Relaxed crystal structures

MnPdAs (P-62m), relaxed in r2SCAN:
{"group": "P-62m", "cell": {"a": 6.66, "c": 3.781}, "sites": [["Mn", "3f", 0.4046, 0, 0], ["Pd", "3g", 0.7376, 0, 0.5], ["As", "1a", 0, 0, 0], ["As", "2d", "1/3", "2/3", 0.5]]}

MnPd3 (P4/mmm), relaxed in r2SCAN:
{"group": "P4/mmm", "cell": {"a": 2.79, "c": 7.593}, "sites": [["Mn", "1a", 0, 0, 0], ["Pd", "2h", 0.5, 0.5, 0.2371], ["Pd", "1b", 0, 0, 0.5]]}

Mn2Pd3Sn (C2/m), relaxed in r2SCAN:
{"group": "C2/m", "cell": {"a": 8.1, "b": 4.28, "c": 11.071, "beta": 97.42}, "sites": [["Mn", "2a", 0, 0, 0], ["Mn", "2c", 0, 0, 0.5], ["Mn", "4i", 0.3442, 0, 0.3417], ["Pd", "4i", 0.0125, 0, 0.2578], ["Pd", "4i", 0.3269, 0, 0.5797], ["Pd", "4i", 0.3415, 0, 0.0855], ["Sn", "4i", 0.3237, 0, 0.8316]]}

MnPd2Cd (I4/mmm), relaxed in r2SCAN:
{"group": "I4/mmm", "cell": {"a": 4.193, "c": 7.231}, "sites": [["Mn", "2a", 0, 0, 0], ["Pd", "4d", 0, 0.5, 0.25], ["Cd", "2b", 0, 0, 0.5]]}
